Relaxed point defects in Nb3Ni2Si (Imma)

Each is one defect in a periodic cell, named by the atoms that it adds and removes. Nearby atoms may have rearranged, and its site needn't be the most stable one. Unless it was free, the lattice is the bulk crystal's, which may come from another functional.

One Nb vacancy (Nb47Ni32Si16), relaxed in r2SCAN:
95
Lattice="-7.744 7.8455 0 0 -15.6911 0 0 0 11.3549" pbc="T T T"
Ni -3.891 -7.856 -0.001
Ni -3.891 -3.912 -0.001
Ni -5.155 -9.838 0.488
Ni -2.586 -9.814 0.497
Ni -2.586 -1.955 0.497
Ni -5.155 -1.931 0.488
Nb -0.002 -9.805 0.899
Nb -0.002 -1.963 0.899
Nb -1.446 -12.249 1.403
Nb -6.286 -7.395 1.398
Nb -1.506 -7.418 1.415
Nb -6.286 -4.374 1.398
Nb -1.506 -4.351 1.415
Nb -6.232 0.447 1.427
Nb -1.446 0.48 1.403
Nb -6.232 3.475 1.427
Nb -3.842 1.961 1.824
Nb -3.887 -5.884 1.861
Si -3.846 -11.094 2.248
Si -3.846 -0.675 2.248
Si -3.89 -8.532 2.255
Si -3.89 -3.237 2.255
Ni -1.932 -9.814 2.84
Ni -5.806 -1.96 2.834
Ni -1.932 -1.955 2.84
Ni -5.806 5.882 2.834
Si -7.741 -3.237 3.418
Si -7.741 -0.682 3.406
Si -7.741 4.604 3.406
Si -7.741 7.159 3.418
Nb -0.001 -13.73 3.831
Nb -0.01 -5.884 3.819
Nb -2.381 -7.409 4.237
Nb -2.381 -4.36 4.237
Nb -5.361 0.449 4.235
Nb -5.361 3.473 4.235
Nb -2.392 -12.223 4.259
Nb -5.359 -7.405 4.256
Nb -5.359 -4.364 4.256
Nb -2.392 0.454 4.259
Nb -3.871 -9.815 4.761
Nb -3.871 -1.953 4.761
Ni -1.293 -9.821 5.188
Ni -6.457 -1.97 5.18
Ni -1.293 -1.948 5.188
Ni -6.457 5.892 5.18
Ni -0.006 -11.771 5.696
Ni -0.002 -7.855 5.676
Ni -0.002 -3.914 5.676
Ni -0.006 0.003 5.696
Ni -1.281 -13.73 6.236
Ni -6.468 -5.884 6.206
Ni -1.285 -5.884 6.176
Ni -6.453 1.961 6.168
Nb -3.901 -5.884 6.624
Nb -3.832 1.961 6.641
Nb -2.387 -8.246 7.082
Nb -2.387 -3.523 7.082
Nb -5.36 -0.4 7.081
Nb -5.36 4.323 7.081
Nb -2.35 -11.3 7.187
Nb -5.39 -8.298 7.152
Nb -5.39 -3.47 7.152
Nb -2.35 -0.469 7.187
Nb -7.739 -1.946 7.559
Nb -7.739 5.869 7.559
Si -0.002 -7.159 7.938
Si -0.002 -4.609 7.938
Si 0 -14.993 7.984
Si 0 -12.467 7.984
Ni -1.935 -5.884 8.518
Ni -5.82 1.961 8.51
Ni -1.928 -13.73 8.644
Ni -5.825 -5.884 8.553
Si -3.878 -7.172 9.107
Si -3.878 -4.597 9.107
Si -3.879 0.684 9.103
Si -3.879 3.239 9.103
Nb -3.859 -9.821 9.501
Nb -3.859 -1.947 9.501
Nb -1.505 -8.302 9.903
Nb -1.505 -3.467 9.903
Nb -6.228 -0.415 9.921
Nb -6.228 4.337 9.921
Nb -6.289 -8.229 9.997
Nb -6.289 -3.54 9.997
Nb -1.468 -11.48 10.051
Nb -1.468 -0.289 10.051
Ni -7.722 -5.884 10.42
Nb -0.005 -5.884 10.447
Ni -2.617 -5.884 10.842
Ni -5.14 1.961 10.825
Ni -5.208 -5.884 10.87
Ni -3.803 -11.812 11.348
Ni -3.803 0.043 11.348

One Ni vacancy (Nb48Ni31Si16), relaxed in r2SCAN:
95
Lattice="-7.744 7.8455 0 0 -15.6911 0 0 0 11.3549" pbc="T T T"
Ni -3.858 -7.846 0
Ni -3.872 -3.923 0
Ni -3.886 0 0
Ni -3.872 3.923 0
Ni -5.142 -9.821 0.512
Ni -2.579 -9.82 0.501
Ni -5.165 -1.974 0.501
Ni -2.602 -1.975 0.512
Nb 0 -9.887 0.919
Nb 0 -2.043 0.918
Nb -6.247 -7.442 1.371
Nb -1.468 -7.429 1.407
Nb -6.276 0.416 1.407
Nb -1.497 0.403 1.371
Nb -1.512 -12.239 1.451
Nb -6.232 -4.393 1.451
Nb -1.506 -4.385 1.477
Nb -6.238 3.46 1.477
Nb -3.864 -5.888 1.856
Nb -3.88 1.958 1.856
Si -3.862 -8.533 2.245
Si -3.882 -0.687 2.245
Si -3.872 -11.087 2.285
Si -3.872 -3.241 2.285
Ni -5.804 -9.808 2.848
Ni -1.935 -9.821 2.841
Ni -5.809 -1.975 2.841
Ni -1.94 -1.962 2.848
Si 0 -11.112 3.436
Si 0 -8.537 3.409
Si 0 -3.231 3.437
Si 0 -0.684 3.366
Nb 0 -13.774 3.835
Nb 0 -5.871 3.83
Nb -5.375 -7.4 4.196
Nb -2.373 -7.398 4.231
Nb -5.371 0.448 4.231
Nb -2.369 0.446 4.196
Nb -2.383 -12.239 4.262
Nb -5.361 -4.394 4.262
Nb -2.389 -4.279 4.324
Nb -5.355 3.566 4.324
Nb -3.874 -9.747 4.77
Nb -3.87 -1.901 4.77
Ni -1.279 -9.817 5.173
Ni -6.465 -1.971 5.173
Ni -1.227 -1.834 5.174
Ni -6.517 6.011 5.174
Ni 0 -11.814 5.674
Ni 0 -7.846 5.677
Ni 0 -3.877 5.681
Ni -1.227 -13.857 6.181
Ni -6.517 -6.011 6.181
Ni -1.279 -5.874 6.182
Ni -6.465 1.971 6.182
Nb -3.874 -5.944 6.585
Nb -3.87 1.901 6.585
Nb -2.389 -11.412 7.031
Nb -5.355 -3.566 7.031
Nb -2.373 -8.293 7.124
Nb -2.383 -3.452 7.093
Nb -5.371 -0.448 7.124
Nb -5.361 4.394 7.093
Nb -5.375 -8.292 7.159
Nb -2.369 -0.446 7.159
Nb 0 -9.82 7.525
Nb 0 -1.917 7.52
Si 0 -12.46 7.918
Si 0 -7.154 7.945
Si 0 -4.58 7.919
Si 0 -15.007 7.988
Ni -5.804 -5.883 8.507
Ni -1.935 -5.87 8.514
Ni -5.809 1.975 8.514
Ni -1.94 1.962 8.507
Si -3.862 -7.158 9.11
Si -3.872 -4.604 9.07
Si -3.882 0.687 9.11
Si -3.872 3.241 9.07
Nb -3.864 -9.804 9.499
Nb -3.88 -1.958 9.499
Nb -1.506 -11.306 9.878
Nb -1.468 -8.262 9.948
Nb -6.238 -3.46 9.878
Nb -1.512 -3.453 9.904
Nb -6.276 -0.416 9.948
Nb -6.232 4.393 9.904
Nb -6.247 -8.249 9.984
Nb -1.497 -0.403 9.984
Nb 0 -13.648 10.437
Nb 0 -5.804 10.436
Ni -5.142 -5.87 10.843
Ni -2.602 1.975 10.843
Ni -2.579 -5.871 10.854
Ni -5.165 1.974 10.854

One Si vacancy (Nb48Ni32Si15), relaxed in r2SCAN:
95
Lattice="-7.744 7.8455 0 0 -15.6911 0 0 0 11.3549" pbc="T T T"
Ni -3.853 -11.765 0
Ni -3.861 -7.844 0.01
Ni -3.891 -3.919 0
Ni -3.884 0.002 0.01
Ni -5.141 -9.804 0.498
Ni -2.568 -9.792 0.502
Ni -2.603 -1.958 0.498
Ni -5.176 -1.946 0.502
Nb 0 -1.91 0.911
Nb 0 -9.795 0.974
Nb -1.466 -12.19 1.417
Nb -6.227 -7.418 1.435
Nb -6.278 -4.344 1.417
Nb -1.5 -4.331 1.401
Nb -1.518 0.427 1.435
Nb -6.244 3.515 1.401
Nb -1.487 -7.387 1.484
Nb -6.257 0.459 1.484
Nb -3.9 -5.877 1.864
Nb -3.844 1.969 1.864
Si -3.855 -11.083 2.251
Si -3.875 -8.528 2.286
Si -3.889 -3.238 2.251
Si -3.869 -0.682 2.286
Ni -5.807 -9.806 2.83
Ni -1.964 -9.78 2.836
Ni -1.937 -1.96 2.83
Ni -5.78 -1.934 2.836
Si 0 -3.244 3.396
Si 0 -0.67 3.425
Si 0 -8.662 3.461
Nb 0 -13.69 3.796
Nb 0 -5.918 3.822
Nb -2.201 -12.1 4.188
Nb -2.362 -4.387 4.211
Nb -5.543 -4.254 4.188
Nb -5.382 3.459 4.211
Nb -2.385 -7.471 4.296
Nb -5.349 -7.398 4.267
Nb -5.359 0.374 4.296
Nb -2.395 0.448 4.267
Nb -3.869 -9.92 4.763
Nb -3.875 -2.074 4.763
Ni -1.268 -9.82 5.186
Ni -6.476 -1.974 5.186
Ni -1.281 -1.959 5.158
Ni -6.463 5.887 5.158
Ni 0 -15.676 5.665
Ni 0 -11.771 5.719
Ni 0 -7.841 5.7
Ni 0 -3.926 5.66
Ni -1.293 -13.718 6.166
Ni -6.452 -5.873 6.166
Ni -1.29 -5.871 6.179
Ni -6.454 1.975 6.179
Nb -3.878 -5.824 6.565
Nb -3.866 2.022 6.565
Nb -2.363 -11.33 7.12
Nb -5.348 -8.256 7.067
Nb -2.38 -8.269 7.085
Nb -5.382 -3.484 7.12
Nb -2.379 -3.452 7.123
Nb -5.364 -0.423 7.085
Nb -2.396 -0.411 7.067
Nb -5.365 4.393 7.123
Nb 0 -1.954 7.508
Nb 0 -9.814 7.571
Si 0 -15.013 7.917
Si 0 -7.157 7.943
Si 0 -4.595 7.942
Si 0 -12.459 7.973
Ni -5.81 -5.888 8.509
Ni -1.94 -5.876 8.518
Ni -5.804 1.97 8.518
Ni -1.934 1.957 8.509
Si -3.862 -7.156 9.073
Si -3.881 -4.601 9.097
Si -3.882 0.69 9.073
Si -3.863 3.244 9.097
Nb -3.843 -9.8 9.497
Nb -3.901 -1.955 9.497
Nb -6.221 -8.31 9.886
Nb -1.496 -8.273 9.935
Nb -1.496 -3.496 9.943
Nb -1.523 -0.464 9.886
Nb -6.248 -0.428 9.935
Nb -6.248 4.349 9.943
Nb -1.473 -11.367 9.978
Nb -6.271 -3.521 9.978
Nb 0 -13.83 10.439
Nb 0 -5.899 10.442
Ni -5.148 -5.905 10.843
Ni -2.596 1.941 10.843
Ni -2.592 -5.881 10.863
Ni -5.152 1.964 10.863
